Relaxed structures from a DFT study of an O vacancy near the interface of SiO2 on Si3N4

They can include metastable forms and reference structures, such as a clean host or a free molecule. Learned potentials proposed many of the starting structures, and made any amorphous part.

A periodic cell (H22N162O149Si194, charge +1, net moment 1 μB), relaxed in HSE06:
527
Lattice="11.3 11.3 0 -11.3 11.3 0 0.0291 0.0511 25.4063" pbc="T T T"
O -2.877 8.792 0.049
O -4.978 10.142 0.147
O 6.3 10.17 0.15
N 1.9 6.508 0.281
Si -4.438 8.615 0.268
Si 6.89 8.669 0.273
Si -8.078 9.727 0.308
Si 3.216 9.78 0.316
O -0.801 10.577 0.331
O 10.525 10.603 0.317
O -2.269 5.895 0.351
N -0.549 7.856 0.422
O -2.276 17.198 0.396
N 1.798 17.773 0.356
N -0.575 19.177 0.44
Si -1.671 2.246 0.672
O 4.99 5.903 0.686
Si -1.664 13.571 0.696
N -7.101 8.37 0.818
N 4.191 8.381 0.771
O 5 17.218 0.792
O -0.207 2.933 0.879
N 1.693 9.283 0.884
N 1.685 20.568 0.881
Si 1.161 2.014 1.02
O -0.22 14.269 0.963
Si -5.146 16.094 1.048
N -7.514 11.146 1.082
N 3.785 11.172 1.109
Si 1.15 13.341 1.065
Si 6.136 16.1 1.082
N -2.986 3.1 1.291
Si 3.499 3.828 1.293
Si -5.783 10.908 1.285
Si 5.513 10.935 1.301
N -3.009 14.412 1.285
Si 3.487 15.138 1.331
Si -1.276 6.615 1.401
Si -1.273 17.931 1.431
N -5.027 12.34 1.616
N 6.282 12.348 1.641
O -8.734 13.85 1.619
O 2.559 13.848 1.675
N -6.193 14.817 1.679
N 5.098 14.817 1.729
N -4.684 7.957 1.847
N 6.615 7.96 1.821
N -2.032 12.188 1.822
N 9.273 12.174 1.817
Si 1.568 6.148 1.932
Si -0.677 11.139 1.887
Si 10.636 11.138 1.88
N -0.049 5.518 1.961
N -0.085 16.822 2.019
Si 1.537 17.44 1.98
Si -3.523 12.908 2.072
Si 7.792 12.909 2.086
N 0.692 0.895 2.196
N 0.681 12.189 2.213
N 2.746 4.969 2.298
N 2.723 16.266 2.345
N -4.175 5.286 2.422
Si -6.272 8.419 2.389
Si 5.03 8.421 2.377
N -4.2 16.596 2.41
Si 1.312 9.207 2.58
Si 1.312 20.497 2.577
Si -5.778 13.462 2.709
Si 5.533 13.472 2.738
Si -3.245 3.905 2.799
N -0.311 9.775 2.85
N -6.094 10.062 2.803
N 5.2 10.055 2.796
Si -3.267 15.207 2.801
N -0.308 21.083 2.849
N -2.136 7.1 2.886
H -1.022 9.06 2.946
Si -7.541 11.027 2.878
Si 3.759 11.037 2.904
N -2.152 18.422 2.903
Si -3.899 6.921 2.957
N 1.504 7.548 3.047
Si -3.903 18.226 2.958
H -1.024 20.376 2.962
N 1.479 18.85 3.086
Si -0.293 4.628 3.429
N -4.23 13.862 3.403
N 7.095 13.862 3.416
H 3.616 6.893 3.475
N -8.913 10.193 3.508
N 2.389 10.19 3.518
Si -0.318 15.924 3.466
H 3.618 18.196 3.49
N -6.995 12.581 3.613
N 4.321 12.573 3.645
N 0.901 3.428 3.7
N -1.782 3.86 3.722
N -6.9 7.495 3.702
N 4.408 7.482 3.677
N 0.876 14.726 3.743
N -1.813 15.156 3.735
Si 0.722 1.697 3.814
Si 2.404 4.24 3.819
Si 0.71 12.995 3.831
Si 2.381 15.54 3.854
H -1.557 1.875 4.092
H -1.566 13.184 4.108
N -0.82 1.282 4.437
N -0.835 12.576 4.441
Si -1.634 6.714 4.528
Si -1.647 18.021 4.539
N -0.122 6.002 4.612
N -4.47 7.369 4.58
N 6.82 7.386 4.573
N -0.142 17.301 4.649
N 2.434 5.667 4.699
Si 1.361 6.916 4.705
N 2.411 16.966 4.735
Si 1.344 18.221 4.732
N -9.334 12.444 4.893
N 1.965 12.441 4.899
N 3.443 3.526 4.971
N 3.43 14.825 4.998
N -2.849 5.551 5.101
Si -9.403 10.717 5.099
Si 1.893 10.719 5.109
Si -7.77 13.162 5.098
Si 3.526 13.164 5.116
N -2.876 16.859 5.099
Si -6.053 7.202 5.165
Si 5.241 7.205 5.16
H -3.891 13.763 5.203
H 7.428 13.77 5.202
Si -2.249 4.02 5.449
Si -2.279 15.326 5.457
N 0.326 10.41 5.67
N 0.329 21.71 5.669
N -2.027 7.772 5.838
Si -1.019 11.605 5.777
Si 10.289 11.608 5.774
N -2.042 19.077 5.847
Si 3.31 4.985 5.945
Si -3.506 6.84 5.918
Si -3.521 18.151 5.92
N 4.868 5.663 6.012
N -3.241 14.012 5.956
N 8.078 14.015 5.957
Si 3.308 16.29 5.965
N 4.87 16.96 6.017
N 1.87 7.685 6.197
N -8.226 10.138 6.234
N 3.07 10.138 6.242
N 1.859 18.995 6.217
N -2.379 10.675 6.268
N 8.923 10.68 6.268
H -0.425 4.99 6.369
H -5.749 10.667 6.423
H 5.55 10.665 6.422
H -0.467 16.314 6.373
N 5.062 8.273 6.548
N -1.109 4.299 6.648
N -6.233 8.269 6.555
N -7.123 12.832 6.676
N 4.177 12.829 6.687
N -1.141 15.614 6.656
Si -7.942 8.519 6.799
Si 3.356 8.518 6.799
Si -2.004 9.079 6.888
Si -2.009 20.384 6.894
Si -7.022 11.128 6.969
Si 4.28 11.127 6.974
N -0.566 0.847 7.311
N -0.57 12.147 7.312
N 2.28 5.157 7.352
N -4.292 6.545 7.389
Si 0.35 10.635 7.379
N 2.285 16.468 7.374
Si -5.512 16.568 7.431
Si 5.797 16.565 7.429
N -4.305 17.853 7.391
Si 0.352 21.932 7.378
Si -3.832 13.785 7.549
Si 7.475 13.786 7.548
N -5.237 14.841 7.647
N 6.068 14.837 7.645
Si 1.835 6.781 7.732
N -3.604 9.153 7.728
N 7.688 9.16 7.729
Si -3.322 10.889 7.742
Si 7.978 10.894 7.742
Si 1.833 18.09 7.747
Si -4.969 8.126 7.848
Si 6.323 8.134 7.852
N -0.54 9.277 7.944
N -4.506 12.165 7.911
N 6.796 12.167 7.913
N -0.545 20.578 7.948
N -9.67 11.499 8.138
N 1.629 11.504 8.138
Si -6.62 13.841 8.086
Si 4.681 13.843 8.09
Si -1.038 3.788 8.242
Si -1.048 15.092 8.243
N 0.594 3.15 8.271
N 3.169 7.678 8.321
N 0.587 14.455 8.26
N 3.17 18.988 8.327
Si 0.534 1.487 8.41
Si 0.532 12.792 8.406
N -2.366 2.709 8.502
N -2.372 14.009 8.5
Si 1.965 4.059 8.625
Si 1.959 15.359 8.629
N -7.09 10.841 8.695
N 4.213 10.839 8.698
N 4.901 5.538 8.849
N 4.91 16.837 8.845
N 0.588 6.943 8.927
N -8.027 14.384 8.88
N 3.269 14.383 8.879
N 0.584 18.246 8.941
N -2.423 11.155 9.179
N 8.875 11.153 9.181
Si -5.639 11.663 9.231
Si 5.663 11.663 9.237
Si 0.244 8.596 9.293
Si 0.232 19.898 9.303
Si 4.3 7.01 9.449
Si -8.711 10.963 9.432
Si 2.59 10.966 9.43
Si 4.304 18.309 9.437
N -5.675 8.138 9.458
N 5.617 8.142 9.463
N -1.072 4.856 9.582
Si 9.407 12.749 9.578
Si -1.893 12.751 9.575
N -1.079 16.155 9.587
H -6.027 16.274 9.603
H 5.283 16.28 9.605
N -6.204 13.152 9.704
N 5.095 13.152 9.706
N 1.694 9.54 9.858
N 1.682 20.843 9.864
N -0.213 1.257 9.964
N -0.213 12.564 9.962
H -1.911 4.812 10.14
H -1.917 16.109 10.146
N 1.722 4.835 10.154
Si 0.254 5.737 10.196
N 1.709 16.125 10.161
Si 0.247 17.035 10.201
N -4.832 10.64 10.288
N 6.465 10.637 10.298
Si -7.733 13.591 10.415
Si 3.564 13.592 10.414
Si -3.248 11.172 10.669
Si 8.052 11.167 10.674
N -8.894 12.291 10.663
N 2.406 12.29 10.662
Si -5.427 9.13 10.837
N -0.39 8.67 10.884
Si 5.873 9.126 10.851
N -0.402 19.969 10.897
N 3.879 6.484 11.048
H -2.5 7.032 11.037
N -2.862 12.869 10.969
N 8.438 12.864 10.971
N 3.867 17.784 11.027
H -2.503 18.319 11.034
Si 2.93 16.316 11.345
Si 0.647 0.851 11.366
Si 2.934 5.017 11.351
Si 0.647 12.153 11.363
Si 1.177 9.202 11.458
Si 1.169 20.502 11.463
N -7.623 14.772 11.714
N 3.671 14.771 11.708
N -0.128 6.244 11.832
Si -1.324 7.529 11.764
N -0.131 17.543 11.838
Si -1.336 18.82 11.772
O -4.244 8.736 11.912
O 7.059 8.727 11.923
N 4.486 9.147 11.93
N -6.823 9.16 11.903
N 8.706 10.748 12.23
N -2.594 10.752 12.224
Si -7.532 7.627 12.312
Si 3.77 7.62 12.342
N -10.355 10.67 12.267
N 0.947 10.67 12.261
N 2.041 8.007 12.399
N 2.041 19.309 12.396
Si -2.222 12.465 12.482
Si 9.078 12.462 12.483
N -0.519 1.586 12.585
N -0.517 12.887 12.585
O 2.234 5.41 12.777
O 2.238 16.714 12.774
Si 1.153 6.609 12.929
O 5.61 16.025 12.95
Si 1.155 17.908 12.928
Si -3.858 9.928 12.991
Si 7.447 9.92 13.004
N -5.209 11.049 13.022
N 6.093 11.042 13.037
O -5.704 16.018 13.038
N -1.683 8.156 13.317
Si -6.685 10.23 13.303
Si 4.618 10.223 13.324
Si -6.792 14.811 13.276
Si 4.525 14.827 13.254
N -1.726 19.423 13.329
H -1.116 8.974 13.515
O -8.037 11.103 13.508
O 3.266 11.098 13.512
O -5.916 13.511 13.595
O 5.396 13.524 13.585
H -1.136 20.217 13.557
N -6.638 7.044 13.748
O -3.268 12.938 13.656
O 8.033 12.937 13.656
N 4.627 7.045 13.811
Si -9.6 10.739 13.788
Si 1.7 10.742 13.782
Si -5.284 5.956 13.92
O -3.837 6.745 13.89
Si -4.794 12.432 13.946
Si 6.506 12.436 13.946
Si -5.344 17.236 14.035
O -3.888 18.005 14.013
Si 0.102 1.877 14.126
Si 0.113 13.181 14.123
O 1.141 3.101 14.211
O 1.172 14.389 14.191
O 0.831 6.877 14.509
Si -2.883 7.935 14.517
O 0.83 18.179 14.504
O 3.567 3.706 14.623
N -3.727 9.433 14.639
O -10.365 11.874 14.607
O 0.94 11.875 14.606
O 3.59 15.033 14.61
Si -2.911 19.217 14.552
O 1.483 9.427 14.663
N 7.564 9.429 14.655
O 1.491 20.725 14.673
N -6.449 9.54 14.885
N 4.846 9.546 14.917
O -1.072 2.13 15.186
Si -6.784 7.915 15.234
O -1.052 13.442 15.19
O -5.088 5.171 15.336
Si 4.488 7.931 15.294
Si 2.208 3.293 15.427
Si 2.232 14.596 15.412
Si 1.524 19.317 15.446
Si 1.499 8.03 15.451
O -4.898 11.818 15.459
O 6.399 11.832 15.463
O -5.238 16.47 15.482
Si -5.011 10.181 15.614
Si 6.289 10.195 15.63
O 3.045 18.931 15.811
O 3.01 7.661 15.865
O -2.187 7.765 15.964
O -2.188 19.073 15.987
O 2.42 13.186 16.244
O -5.678 7.404 16.33
O -8.935 13.182 16.26
O 5.558 7.419 16.432
O 1.507 15.667 16.445
O 1.519 4.389 16.459
Si -4.97 5.984 16.724
Si -1.084 1.984 16.785
Si -1.06 13.271 16.788
O -0.834 17.083 16.844
O -0.811 5.818 16.883
O 0.772 8.265 16.869
Si -5.037 17.302 16.855
O 0.822 19.524 16.878
O -5.146 9.952 17.226
O 6.17 9.982 17.245
O -2.538 12.8 17.163
O 8.724 12.867 17.163
O 0.039 0.941 17.272
Si -2.011 6.826 17.264
O 0.094 12.261 17.265
Si -2.021 18.094 17.257
Si 0.201 4.672 17.4
O -3.488 6.139 17.368
Si -9.658 12.182 17.364
Si 1.698 12.204 17.366
Si 0.189 15.957 17.39
O -3.508 17.439 17.374
O -0.719 3.365 17.503
O -9.352 10.569 17.463
O 1.973 10.579 17.477
O -0.738 14.653 17.519
O 5.472 16.436 17.755
O -5.813 16.524 18.032
Si 1.194 9.273 18.076
Si 1.22 20.54 18.087
O -6.67 14.035 18.18
O 4.689 14.099 18.391
Si -3.35 13.075 18.517
O -4.053 14.538 18.506
Si -5.483 10.755 18.595
Si 5.838 10.78 18.617
Si 7.968 13.1 18.557
O 7.278 14.562 18.611
O -1.651 7.567 18.682
O -0.211 9.737 18.738
O -6.944 11.44 18.737
O -4.492 11.994 18.692
O 6.837 12.01 18.737
O -9.08 12.845 18.734
O 2.27 12.87 18.73
Si 5.803 15.221 18.747
O -1.639 18.805 18.678
O -0.197 20.988 18.735
O 4.384 11.467 18.767
Si -5.568 15.099 18.772
O 0.602 5.069 18.904
O 0.586 16.376 18.884
Si -7.498 12.931 19.041
Si 3.831 12.948 19.137
O 2.066 8.387 19.169
O 2.107 19.703 19.183
Si -1.316 20.146 19.543
Si -1.327 8.904 19.567
O -2.314 12.833 19.722
O 9.058 12.805 19.708
O -2.743 9.626 19.821
O 8.572 9.597 19.755
O -5.283 9.826 19.914
O 6.039 9.836 19.93
O 5.739 15.931 20.189
O 3.837 17.869 20.22
Si 0.707 5.032 20.503
Si 0.735 16.273 20.482
Si 2.503 18.774 20.469
Si 2.292 7.624 20.584
O -7.354 13.478 20.563
O 3.914 13.408 20.681
O 1.836 15.116 20.728
O 1.953 4.033 20.786
O 3.623 6.683 20.816
Si 7.384 9.859 20.83
O 1.095 6.568 20.926
Si -3.972 9.869 20.866
O 1.306 17.745 20.9
O -0.665 8.857 21.072
Si 4.835 16.917 21.091
O -0.708 20.055 21.058
Si 8.967 12.292 21.236
O -0.645 4.517 21.277
Si -2.437 12.346 21.255
O -0.653 15.855 21.271
Si 3.193 3.268 21.467
O 7.664 11.329 21.489
O -3.737 11.371 21.492
Si 3.127 14.546 21.513
O 10.234 11.369 21.619
O 2.635 8.767 21.68
O -1.188 11.42 21.665
O 2.86 19.758 21.718
O 4.208 4.424 22.035
O -5.511 6.538 21.99
O -4.059 8.733 22.02
O 7.305 8.719 21.988
O 8.939 13.706 22.031
O -2.398 13.769 22.036
O 3.987 15.843 21.968
Si 4.372 6.01 22.061
O 5.87 6.508 22.116
Si -0.468 21.262 22.141
Si -0.566 10.044 22.2
Si -1.277 3.54 22.447
O -10.193 10.265 22.381
Si -1.264 14.867 22.44
O 0.955 10.48 22.58
O -8.653 13.735 22.718
O 2.647 13.762 22.817
Si -4.496 7.412 22.88
Si 6.921 7.456 22.915
O -0.032 2.658 22.969
Si -9.121 9.203 22.967
Si 2.072 9.422 23.025
O -0.03 13.986 22.973
O -3.209 6.498 23.277
O -3.111 17.857 23.329
O -1.277 9.443 23.516
O -1.181 20.763 23.502
Si 1.403 2.882 23.615
O -1.968 4.335 23.675
O 1.455 4.582 23.696
O 3.743 6.43 23.733
Si 1.386 14.243 23.673
O -1.939 15.656 23.69
O 1.288 8.222 23.794
O 1.442 15.918 23.759
O 1.268 19.447 23.799
O 3.672 17.847 24.017
O -8.085 9.822 24.063
O 3.197 9.936 24.076
Si -2.966 5.369 24.428
N -5.184 7.784 24.405
N 6.142 7.841 24.387
Si 2.509 5.452 24.547
Si -2.914 16.683 24.451
Si 2.537 16.802 24.588
H -1.746 13.145 24.727
H 9.505 13.115 24.708
O 1.531 1.869 24.864
O 1.472 13.197 24.909
O -4.368 4.768 25.02
O -4.351 16.1 24.984
O 3.38 4.244 25.14
Si -6.595 7.164 25.142
Si 4.765 7.208 25.124
Si -1.357 9.257 25.113
Si -1.321 20.582 25.095
O 3.354 15.538 25.19
Si 1.095 8.024 25.378
O 8.456 8.918 25.383
Si 1.082 19.291 25.391
